Relaxed point defects in Zr6N (P-31m)

Each is one defect in a periodic cell, named by the atoms that it adds and removes. Nearby atoms may have rearranged, and its site needn't be the most stable one. Unless it was free, the lattice is the bulk crystal's, which may come from another functional.

One interstitial H atom (HN6Zr36), relaxed in r2SCAN with the lattice free:
43
Lattice="8.5282 4.9317 0.0129 8.5282 -4.9317 0.0129 -0.0158 0 -10.3666" pbc="T T T"
N 0.004 0.003 -10.363
N 5.693 0.003 -10.354
N 11.386 0.003 -10.336
Zr 7.61 -3.321 -9.061
Zr 4.771 -1.602 -9.058
Zr 10.458 -1.611 -9.052
Zr 1.855 0.003 -9.069
Zr 7.542 0.003 -9.063
Zr 4.771 1.607 -9.058
Zr 10.458 1.616 -9.052
Zr 7.61 3.326 -9.061
Zr 13.227 0.003 -9.048
Zr 9.455 -3.326 -6.459
Zr 6.614 -1.604 -6.462
Zr 3.835 0.003 -6.461
Zr 9.526 0.003 -6.501
Zr 15.211 0.003 -6.45
Zr 6.614 1.61 -6.462
Zr 9.455 3.331 -6.459
Zr 12.302 -1.608 -6.447
Zr 12.302 1.614 -6.447
N 0 0.003 -5.181
N 5.681 0.003 -5.172
N 11.353 0.003 -5.167
Zr 7.605 -3.324 -3.88
Zr 4.781 -1.606 -3.873
Zr 10.476 -1.642 -3.893
Zr 1.856 0.003 -3.892
Zr 7.517 0.003 -3.892
Zr 13.221 0.003 -3.862
Zr 4.781 1.611 -3.873
Zr 10.476 1.647 -3.893
Zr 7.605 3.329 -3.88
H 9.482 0.003 -3.284
Zr 9.482 -3.325 -1.272
Zr 6.633 -1.602 -1.274
Zr 12.329 -1.611 -1.262
Zr 3.857 0.003 -1.286
Zr 15.236 0.003 -1.273
Zr 6.633 1.607 -1.274
Zr 12.329 1.617 -1.262
Zr 9.482 3.331 -1.272
Zr 9.571 0.003 -1.244

One interstitial B atom (BN12Zr72), relaxed in r2SCAN with the lattice free:
85
Lattice="5.6928 -9.8603 -5.1933 -11.3857 0 -5.1933 5.6928 9.8603 -5.1933" pbc="T T T"
Zr -0.92 -1.607 -14.288
Zr 1.85 -0.004 -14.271
Zr -0.927 1.605 -14.283
Zr -1.916 -3.332 -11.677
Zr 0.929 -1.61 -11.682
Zr -1.848 0.001 -11.677
Zr 3.839 -0.007 -11.679
Zr 0.925 1.598 -11.694
Zr -1.916 3.318 -11.679
N -5.687 -9.85 -10.38
N -2.854 -4.942 -10.392
N 0.015 -0.006 -10.392
N 5.682 -0.006 -10.38
N -2.843 4.928 -10.386
N 2.848 4.921 -10.386
Zr -0.948 -8.261 -9.083
Zr -3.776 -6.537 -9.093
Zr 1.929 -6.529 -9.094
Zr -0.994 -4.959 -9.114
Zr -6.692 -4.931 -9.092
Zr 4.707 -4.932 -9.093
Zr -3.784 -3.339 -9.111
Zr 1.924 -3.335 -9.092
Zr 7.613 -3.332 -9.095
Zr -6.64 -1.592 -9.114
Zr -0.909 -1.613 -9.111
Zr 4.767 -1.61 -9.09
Zr -3.841 0.014 -9.111
Zr 1.858 -0.007 -9.093
Zr 7.545 0.001 -9.095
Zr -6.615 1.607 -9.093
Zr -0.9 1.614 -9.114
Zr 4.772 1.598 -9.078
Zr -3.766 3.329 -9.092
Zr 1.936 3.304 -9.083
Zr 7.612 3.318 -9.093
Zr -6.681 4.928 -9.09
Zr -1.003 4.929 -9.094
Zr 4.713 4.886 -9.077
Zr -3.774 6.537 -9.093
Zr 1.924 6.514 -9.086
Zr -0.967 8.264 -9.077
Zr 0.904 -8.247 -6.464
Zr -1.933 -6.556 -6.495
Zr 3.77 -6.532 -6.486
Zr -4.709 -4.975 -6.502
Zr 1.006 -4.931 -6.485
Zr 6.685 -4.932 -6.488
Zr -7.615 -3.338 -6.485
Zr -1.921 -3.346 -6.492
Zr 3.778 -3.323 -6.485
Zr -4.779 -1.596 -6.492
Zr 0.97 -1.596 -6.502
Zr 6.616 -1.607 -6.484
Zr -7.553 0.019 -6.495
Zr -1.834 0.004 -6.492
Zr 3.847 -0.004 -6.501
Zr -4.795 1.633 -6.502
Zr 0.952 1.599 -6.495
Zr 6.623 1.605 -6.488
Zr -7.612 3.328 -6.501
Zr -1.925 3.332 -6.485
Zr 3.78 3.323 -6.485
Zr -4.703 4.928 -6.485
Zr 0.998 4.901 -6.464
Zr 6.696 4.929 -6.486
Zr -1.92 6.525 -6.486
Zr 3.788 6.522 -6.468
Zr 0.913 8.247 -6.468
N 2.847 -4.932 -5.193
B -2.845 -1.646 -5.193
N -5.697 0.001 -5.193
N 0.008 0.001 -5.193
N 5.691 0.01 -5.198
N -2.845 4.926 -5.193
N 2.857 4.918 -5.187
Zr 1.926 -3.338 -3.901
Zr -0.91 -1.596 -3.893
Zr -3.855 0.004 -3.893
Zr 1.864 0.019 -3.89
Zr -0.894 1.633 -3.884
Zr 1.923 3.328 -3.884
Zr 0.95 -1.592 -1.271
Zr -1.848 0.014 -1.274
Zr 0.926 1.607 -1.292

One interstitial Cu atom (CuN12Zr72), relaxed in r2SCAN with the lattice free:
85
Lattice="5.7358 -9.8582 -5.1941 -11.4054 0.0382 -5.1942 5.6853 9.8474 -5.2285" pbc="T T T"
Zr -0.925 -1.539 -14.301
Zr 1.862 0.072 -14.296
Zr -0.943 1.667 -14.311
Zr -1.893 -3.302 -11.708
Zr 0.957 -1.6 -11.689
Zr -1.822 0 -11.708
Zr 3.876 0.022 -11.715
Zr 0.917 1.619 -11.722
Zr -1.912 3.299 -11.691
N -5.701 -9.746 -10.353
N -2.804 -4.904 -10.414
N -5.666 0.023 -10.412
N 0.032 0.008 -10.409
N 5.731 0.051 -10.423
N -2.857 4.905 -10.365
Zr -6.565 1.676 -9.161
Zr 4.608 4.872 -9.243
Zr -0.895 -8.241 -9.108
Zr -3.756 -6.476 -9.101
Zr 1.949 -6.504 -9.098
Zr -6.627 -4.866 -9.132
Zr -0.949 -4.902 -9.135
Zr 4.751 -4.937 -9.143
Zr -3.724 -3.295 -9.115
Zr 1.961 -3.313 -9.138
Zr 7.634 -3.307 -9.129
Zr -6.505 -1.586 -9.084
Zr -0.9 -1.582 -9.116
Zr 4.814 -1.561 -9.137
Zr -3.811 -0.001 -9.099
Zr 1.893 0.038 -9.127
Zr 7.591 0.043 -9.144
Zr -0.886 1.608 -9.099
Zr 4.784 1.63 -9.111
Zr 1.887 3.325 -9.141
Zr -6.751 4.973 -9.089
Zr -1.012 4.975 -9.123
Zr 1.901 6.548 -9.138
Zr -3.81 6.56 -9.138
Zr -0.982 8.26 -9.148
Zr -3.698 3.271 -9.014
Zr 7.63 3.501 -9.035
Zr -7.766 -3.373 -6.594
Zr 3.91 -3.344 -6.615
Zr 0.948 -8.19 -6.481
Zr -1.945 -6.521 -6.527
Zr 3.778 -6.522 -6.506
Zr -4.729 -4.89 -6.512
Zr 1.006 -4.892 -6.491
Zr 6.756 -4.948 -6.53
Zr -1.943 -3.302 -6.522
Zr -4.791 -1.609 -6.485
Zr 0.909 -1.551 -6.54
Zr 6.688 -1.61 -6.53
Zr 3.858 -0.063 -6.468
Zr -7.569 0.027 -6.518
Zr -1.868 0.028 -6.5
Zr 6.713 1.516 -6.545
Zr -4.79 1.597 -6.492
Zr 0.919 1.625 -6.509
Zr -7.635 3.328 -6.502
Zr -1.898 3.34 -6.486
Zr 3.713 3.309 -6.502
Zr -4.699 4.944 -6.491
Zr 0.988 4.962 -6.532
Zr -1.941 6.55 -6.531
Zr 3.77 6.546 -6.487
Zr 0.911 8.286 -6.533
Zr 6.629 4.521 -6.207
N 2.916 -4.889 -5.264
N -2.909 -4.909 -5.242
N -5.727 -0.003 -5.206
N -0.009 0.029 -5.214
N -2.844 4.94 -5.217
N 2.827 4.941 -5.221
Zr 2.255 -3.054 -4.228
Zr -0.928 -1.591 -3.948
Zr -3.864 0.016 -3.902
Zr 1.847 0.077 -3.933
Zr -0.947 1.611 -3.903
Zr 1.908 3.339 -3.926
Cu 0.516 -3.565 -2.603
Zr -1.864 0.027 -1.297
Zr 0.92 1.651 -1.294
Zr 0.941 -1.479 -1.192

One interstitial O atom (N12OZr72), relaxed in r2SCAN with the lattice free:
85
Lattice="5.6845 -9.8459 -5.1825 -11.369 0 -5.1825 5.6845 9.8459 -5.1825" pbc="T T T"
Zr -0.923 -1.601 -14.266
Zr 1.864 0.003 -14.263
Zr -0.914 1.599 -14.259
Zr -1.909 -3.32 -11.662
Zr 0.933 -1.6 -11.662
Zr -1.845 0.006 -11.658
Zr 3.847 0.001 -11.661
Zr 0.931 1.605 -11.666
Zr -1.897 3.325 -11.662
N -2.834 -4.922 -10.371
N 0.009 0.002 -10.371
N 5.701 0.006 -10.371
N -2.836 4.918 -10.372
Zr -0.914 -8.245 -9.081
Zr -3.761 -6.521 -9.076
Zr 1.928 -6.529 -9.084
Zr -6.664 -4.932 -9.08
Zr -0.984 -4.921 -9.08
Zr 4.7 -4.925 -9.076
Zr -3.764 -3.318 -9.084
Zr 1.927 -3.32 -9.08
Zr 7.607 -3.315 -9.08
Zr -6.603 -1.597 -9.084
Zr -0.916 -1.6 -9.08
Zr 4.77 -1.597 -9.081
Zr -3.829 0.001 -9.081
Zr 1.862 0.006 -9.084
Zr 7.548 0.001 -9.075
Zr -6.602 1.608 -9.075
Zr -0.913 1.605 -9.076
Zr 4.773 1.604 -9.084
Zr -3.76 3.317 -9.08
Zr 1.915 3.325 -9.08
Zr 7.613 3.319 -9.076
Zr -6.664 4.919 -9.083
Zr -0.989 4.925 -9.077
Zr 4.693 4.983 -9.083
Zr -3.755 6.533 -9.083
Zr 1.922 6.526 -9.076
Zr -0.919 8.242 -9.075
Zr 0.936 -8.238 -6.485
Zr -1.907 -6.529 -6.48
Zr 3.773 -6.519 -6.483
Zr -4.678 -4.921 -6.483
Zr 0.997 -4.927 -6.476
Zr 6.687 -4.925 -6.484
Zr -7.589 -3.32 -6.484
Zr -1.911 -3.313 -6.476
Zr 3.78 -3.315 -6.48
Zr -4.748 -1.604 -6.485
Zr 0.941 -1.601 -6.476
Zr 6.617 -1.597 -6.478
Zr -7.524 -0.003 -6.475
Zr -1.847 0.003 -6.48
Zr 3.839 0.001 -6.485
Zr -4.753 1.601 -6.478
Zr 0.932 1.599 -6.483
Zr 6.614 1.604 -6.475
Zr -7.595 3.317 -6.475
Zr -1.906 3.325 -6.484
Zr 3.774 3.319 -6.484
Zr -4.682 4.924 -6.48
Zr 0.997 4.914 -6.48
Zr 6.694 4.983 -6.477
Zr -1.903 6.528 -6.475
Zr 3.823 6.49 -6.477
Zr 0.937 8.249 -6.475
N -2.83 -4.928 -5.188
N 2.855 -4.916 -5.188
N -11.353 0.002 -5.189
N -5.676 -0.007 -5.189
N 0.002 0.002 -5.188
N 5.686 0.006 -5.189
N -2.833 4.924 -5.189
N 2.847 4.93 -5.189
Zr 1.88 -3.355 -3.901
Zr -0.861 -1.623 -3.901
Zr -3.827 -0.003 -3.902
Zr 1.861 0.005 -3.893
Zr -0.909 1.612 -3.897
Zr 1.929 3.327 -3.894
O 0.009 -3.28 -2.597
Zr 0.879 -1.623 -1.294
Zr -1.843 0.005 -1.302
Zr 0.926 1.612 -1.297

One interstitial C atom (CN12Zr72), relaxed in r2SCAN with the lattice free:
85
Lattice="5.6867 -9.8496 -5.1941 -11.3734 0 -5.1941 5.6867 9.8496 -5.1941" pbc="T T T"
Zr -0.922 -1.598 -14.281
Zr 1.858 0.011 -14.292
Zr -0.916 1.61 -14.281
Zr -1.911 -3.322 -11.682
Zr 0.934 -1.599 -11.682
Zr -1.845 0.013 -11.681
Zr 3.846 -0.003 -11.685
Zr 0.93 1.608 -11.694
Zr -1.908 3.336 -11.693
N -5.682 -9.839 -10.377
N -2.839 -4.926 -10.394
N 0.009 0.006 -10.394
N 5.7 0.004 -10.394
N -2.824 4.925 -10.377
Zr -0.912 -8.244 -9.104
Zr -3.765 -6.524 -9.095
Zr 1.935 -6.534 -9.108
Zr -6.681 -4.931 -9.096
Zr -0.986 -4.924 -9.107
Zr 4.703 -4.929 -9.095
Zr -3.771 -3.323 -9.108
Zr 1.929 -3.322 -9.107
Zr 7.606 -3.326 -9.098
Zr -6.601 -1.596 -9.104
Zr -0.916 -1.599 -9.107
Zr 4.767 -1.598 -9.104
Zr -3.828 -0.003 -9.103
Zr 1.863 0.013 -9.108
Zr 7.543 -0.003 -9.094
Zr -6.597 1.604 -9.094
Zr -0.912 1.608 -9.095
Zr 4.774 1.6 -9.104
Zr -3.751 3.32 -9.098
Zr 1.926 3.336 -9.096
Zr 7.626 3.302 -9.123
Zr -6.671 4.92 -9.087
Zr -0.978 4.923 -9.086
Zr 4.706 4.983 -9.115
Zr -3.754 6.532 -9.087
Zr 1.902 6.529 -9.123
Zr -0.919 8.254 -9.094
Zr 0.928 -8.246 -6.501
Zr -1.918 -6.529 -6.497
Zr 3.783 -6.529 -6.508
Zr -4.69 -4.926 -6.508
Zr 1.002 -4.93 -6.508
Zr 6.688 -4.929 -6.5
Zr -7.571 -3.32 -6.471
Zr -1.915 -3.318 -6.508
Zr 3.785 -3.326 -6.497
Zr -4.75 -1.596 -6.501
Zr 0.939 -1.598 -6.508
Zr 6.624 -1.598 -6.491
Zr -7.523 0.001 -6.491
Zr -1.84 0.011 -6.497
Zr 3.848 -0.003 -6.501
Zr -4.757 1.605 -6.491
Zr 0.934 1.61 -6.508
Zr 6.618 1.6 -6.491
Zr -7.604 3.315 -6.487
Zr -1.904 3.326 -6.5
Zr 3.765 3.302 -6.471
Zr -4.683 4.926 -6.488
Zr 1.012 4.919 -6.499
Zr 6.686 4.983 -6.48
Zr -1.898 6.526 -6.487
Zr 3.828 6.503 -6.48
Zr 0.932 8.253 -6.491
N -2.845 -4.924 -5.218
N 2.858 -4.932 -5.218
N -5.678 -0.003 -5.2
N 0.013 0.011 -5.218
N 5.692 0.004 -5.2
N -2.83 4.924 -5.2
N 2.846 4.918 -5.183
Zr 1.876 -3.346 -3.921
Zr -0.869 -1.632 -3.921
Zr -3.832 0.001 -3.91
Zr 1.872 0.023 -3.929
Zr -0.905 1.599 -3.901
Zr 1.922 3.321 -3.892
C 0.009 -3.282 -2.603
Zr 0.887 -1.632 -1.286
Zr -1.854 0.023 -1.277
Zr 0.923 1.599 -1.305

One interstitial F atom (FN12Zr72), relaxed in r2SCAN with the lattice free:
85
Lattice="5.6888 -9.8532 -5.185 -11.3775 0 -5.185 5.6888 9.8532 -5.185" pbc="T T T"
Zr -0.927 -1.604 -14.28
Zr 1.868 0.011 -14.257
Zr -0.915 1.6 -14.264
Zr -1.909 -3.322 -11.666
Zr 0.934 -1.603 -11.666
Zr -1.845 -0.001 -11.667
Zr 3.852 -0.001 -11.667
Zr 0.93 1.601 -11.67
Zr -1.892 3.309 -11.663
N -5.672 -9.837 -10.372
N -2.832 -4.923 -10.376
N 0.009 -0.002 -10.376
N 5.707 0.007 -10.376
N -2.827 4.914 -10.372
Zr -0.911 -8.252 -9.086
Zr -3.76 -6.522 -9.082
Zr 1.924 -6.529 -9.085
Zr -6.65 -4.932 -9.089
Zr -0.984 -4.924 -9.086
Zr 4.699 -4.927 -9.082
Zr -3.76 -3.319 -9.085
Zr 1.926 -3.322 -9.086
Zr 7.605 -3.32 -9.072
Zr -6.609 -1.603 -9.089
Zr -0.916 -1.603 -9.086
Zr 4.773 -1.595 -9.086
Zr -3.834 -0.001 -9.086
Zr 1.862 -0.001 -9.085
Zr 7.555 0.003 -9.083
Zr -6.61 1.609 -9.083
Zr -0.912 1.601 -9.082
Zr 4.773 1.608 -9.089
Zr -3.757 3.314 -9.072
Zr 1.91 3.309 -9.089
Zr 7.63 3.329 -9.076
Zr -6.666 4.92 -9.095
Zr -0.99 4.929 -9.079
Zr 4.669 4.916 -9.122
Zr -3.758 6.541 -9.095
Zr 1.924 6.518 -9.076
Zr -0.918 8.246 -9.083
Zr 0.939 -8.244 -6.484
Zr -1.914 -6.539 -6.495
Zr 3.776 -6.524 -6.488
Zr -4.681 -4.924 -6.488
Zr 0.995 -4.933 -6.472
Zr 6.696 -4.927 -6.485
Zr -7.595 -3.336 -6.491
Zr -1.913 -3.312 -6.472
Zr 3.791 -3.32 -6.495
Zr -4.753 -1.607 -6.484
Zr 0.945 -1.604 -6.472
Zr 6.623 -1.595 -6.482
Zr -7.534 -0.001 -6.479
Zr -1.85 0.011 -6.495
Zr 3.841 0.003 -6.484
Zr -4.76 1.601 -6.482
Zr 0.932 1.6 -6.488
Zr 6.623 1.608 -6.479
Zr -7.595 3.324 -6.482
Zr -1.911 3.331 -6.485
Zr 3.765 3.329 -6.491
Zr -4.687 4.929 -6.481
Zr 0.979 4.921 -6.478
Zr -1.911 6.535 -6.482
Zr 0.938 8.25 -6.479
Zr 6.726 4.916 -6.445
Zr 3.751 6.507 -6.445
N -2.844 -4.939 -5.195
N 2.87 -4.925 -5.195
N -5.68 -0.009 -5.191
N 0.001 0.016 -5.195
N 5.689 0.007 -5.191
N -2.839 4.93 -5.191
N 2.837 4.928 -5.187
Zr 1.956 -3.347 -3.937
Zr -0.909 -1.565 -3.937
Zr -3.826 -0.001 -3.904
Zr 1.85 0.011 -3.891
Zr -0.922 1.628 -3.904
Zr 1.931 3.329 -3.894
F 0.009 -3.283 -2.599
Zr 0.927 -1.565 -1.26
Zr -1.832 0.011 -1.306
Zr 0.939 1.628 -1.293

One interstitial Ni atom (N12NiZr72), relaxed in r2SCAN with the lattice free:
85
Lattice="5.7253 -9.8547 -5.1958 -11.3971 0.0309 -5.1958 5.6844 9.8457 -5.2232" pbc="T T T"
Zr -0.919 -1.553 -14.296
Zr 1.859 0.063 -14.297
Zr -0.938 1.657 -14.309
Zr -1.896 -3.307 -11.704
Zr 0.956 -1.599 -11.687
Zr -1.826 0 -11.704
Zr 3.871 0.016 -11.713
Zr 0.92 1.615 -11.72
Zr -1.912 3.299 -11.693
N -5.698 -9.76 -10.357
N -2.812 -4.909 -10.415
N -5.666 0.018 -10.411
N 0.028 0.01 -10.408
N 5.723 0.041 -10.417
N -2.847 4.914 -10.367
Zr -6.574 1.659 -9.151
Zr 4.638 4.881 -9.237
Zr -0.896 -8.24 -9.11
Zr -3.756 -6.484 -9.103
Zr 1.947 -6.511 -9.101
Zr -6.631 -4.874 -9.13
Zr -0.954 -4.908 -9.136
Zr 4.74 -4.935 -9.137
Zr -3.731 -3.299 -9.118
Zr 1.953 -3.314 -9.139
Zr 7.628 -3.312 -9.129
Zr -6.528 -1.587 -9.094
Zr -0.902 -1.585 -9.119
Zr 4.802 -1.569 -9.131
Zr -3.814 0 -9.102
Zr 1.887 0.034 -9.123
Zr 7.579 0.038 -9.134
Zr -0.894 1.61 -9.103
Zr 4.779 1.625 -9.109
Zr 1.899 3.329 -9.133
Zr -6.737 4.964 -9.087
Zr -1.002 4.969 -9.123
Zr 1.898 6.542 -9.144
Zr -3.791 6.558 -9.116
Zr -0.967 8.256 -9.141
Zr -3.714 3.286 -9.035
Zr 7.622 3.477 -9.04
Zr -7.742 -3.365 -6.587
Zr 3.877 -3.337 -6.592
Zr 0.946 -8.201 -6.486
Zr -1.943 -6.522 -6.526
Zr 3.775 -6.528 -6.504
Zr -4.721 -4.896 -6.514
Zr 1.004 -4.907 -6.511
Zr 6.739 -4.942 -6.524
Zr -1.932 -3.307 -6.527
Zr -4.786 -1.608 -6.493
Zr 0.912 -1.558 -6.54
Zr 6.673 -1.608 -6.525
Zr -7.56 0.023 -6.518
Zr -1.861 0.025 -6.498
Zr 3.855 -0.047 -6.476
Zr 6.69 1.536 -6.533
Zr -4.783 1.601 -6.496
Zr 0.922 1.624 -6.51
Zr -7.628 3.323 -6.504
Zr -1.899 3.337 -6.49
Zr 3.725 3.308 -6.499
Zr -4.696 4.941 -6.488
Zr 0.994 4.958 -6.528
Zr -1.931 6.543 -6.526
Zr 3.777 6.55 -6.478
Zr 0.919 8.278 -6.527
Zr 6.641 4.602 -6.252
N 2.901 -4.903 -5.26
N -2.898 -4.911 -5.242
N -5.717 -0.002 -5.21
N 0 0.025 -5.216
N -2.839 4.935 -5.216
N 2.832 4.932 -5.216
Zr 2.189 -3.109 -4.179
Zr -0.929 -1.602 -3.954
Zr -3.855 0.009 -3.905
Zr 1.852 0.064 -3.932
Zr -0.943 1.604 -3.903
Zr 1.909 3.333 -3.922
Ni 0.419 -3.51 -2.604
Zr -1.862 0.029 -1.287
Zr 0.921 1.635 -1.299
Zr 0.946 -1.513 -1.195

One interstitial Al atom (AlN12Zr72), relaxed in r2SCAN with the lattice free:
85
Lattice="5.6818 -9.8835 -5.1862 -11.4175 -0.0308 -5.1868 5.7346 9.9133 -5.1848" pbc="T T T"
Zr 1.83 0.01 -14.3
Zr -0.991 -1.601 -14.242
Zr -0.97 1.628 -14.248
N -0.025 0.014 -13.089
Zr -1.973 -3.315 -11.674
Zr 0.903 -1.571 -11.727
Zr -1.847 -0.009 -11.7
Zr 3.825 0.054 -11.674
Zr 0.907 1.572 -11.706
Zr -1.958 3.264 -11.663
N -2.894 -4.934 -10.381
N 2.82 -4.89 -10.382
N 5.665 0.041 -10.386
N -2.868 4.886 -10.375
N -0.026 0.001 -10.305
Zr -3.787 -6.614 -9.193
Zr -6.719 -5.014 -9.164
Zr -6.611 1.657 -9.177
Zr -6.726 4.98 -9.152
Zr -3.75 6.581 -9.215
Zr 1.815 6.57 -9.156
Zr -1.017 8.4 -9.172
Zr 1.911 -6.506 -9.078
Zr -1.038 -4.901 -9.074
Zr 4.672 -4.902 -9.093
Zr -3.853 -3.374 -9.065
Zr 1.9 -3.305 -9.077
Zr 7.561 -3.317 -9.083
Zr -6.71 -1.587 -9.145
Zr -0.959 -1.614 -9.096
Zr 4.752 -1.584 -9.102
Zr -3.887 -0.007 -9.084
Zr 1.831 0.02 -9.096
Zr 7.525 0.026 -9.116
Zr -0.971 1.601 -9.076
Zr 4.763 1.653 -9.1
Zr -3.818 3.355 -9.091
Zr 1.916 3.353 -9.072
Zr 7.611 3.384 -9.094
Zr -0.997 4.9 -9.05
Zr 4.662 4.968 -9.086
Zr -0.896 -8.19 -9.025
Zr -8.747 -1.54 -6.637
Zr 0.897 -8.27 -6.476
Zr -1.965 -6.544 -6.487
Zr 3.759 -6.539 -6.492
Zr -4.712 -5.076 -6.519
Zr 0.964 -4.94 -6.483
Zr 6.664 -4.904 -6.484
Zr -7.373 -3.681 -6.476
Zr -1.964 -3.313 -6.46
Zr 3.764 -3.327 -6.483
Zr 0.904 -1.605 -6.471
Zr 6.627 -1.567 -6.494
Zr -4.887 -1.55 -6.517
Zr -1.871 -0.022 -6.488
Zr 3.839 0.043 -6.498
Zr 0.896 1.623 -6.498
Zr 6.623 1.635 -6.512
Zr -4.69 1.688 -6.464
Zr 3.748 3.342 -6.478
Zr -1.951 3.38 -6.477
Zr -7.497 3.471 -6.509
Zr 0.928 4.932 -6.474
Zr -4.694 5.035 -6.511
Zr 6.693 5.026 -6.517
Zr 3.536 6.543 -6.543
Zr -1.958 6.601 -6.508
Zr 0.862 8.31 -6.514
Zr -7.459 0.554 -6.436
Al 5.874 7.948 -6.434
N -2.9 -4.933 -5.194
N 2.813 -4.942 -5.204
N -0.033 0.033 -5.202
N 5.712 0.03 -5.221
N -5.676 0.084 -5.172
N 2.801 4.942 -5.185
Zr 1.852 0.048 -3.969
Zr 1.922 -3.324 -3.909
Zr -0.912 -1.568 -3.879
Zr -3.864 -0.007 -3.901
Zr -0.97 1.65 -3.928
Zr 1.931 3.353 -3.859
Zr 0.852 1.465 -1.355
Zr -2.008 0.028 -1.331
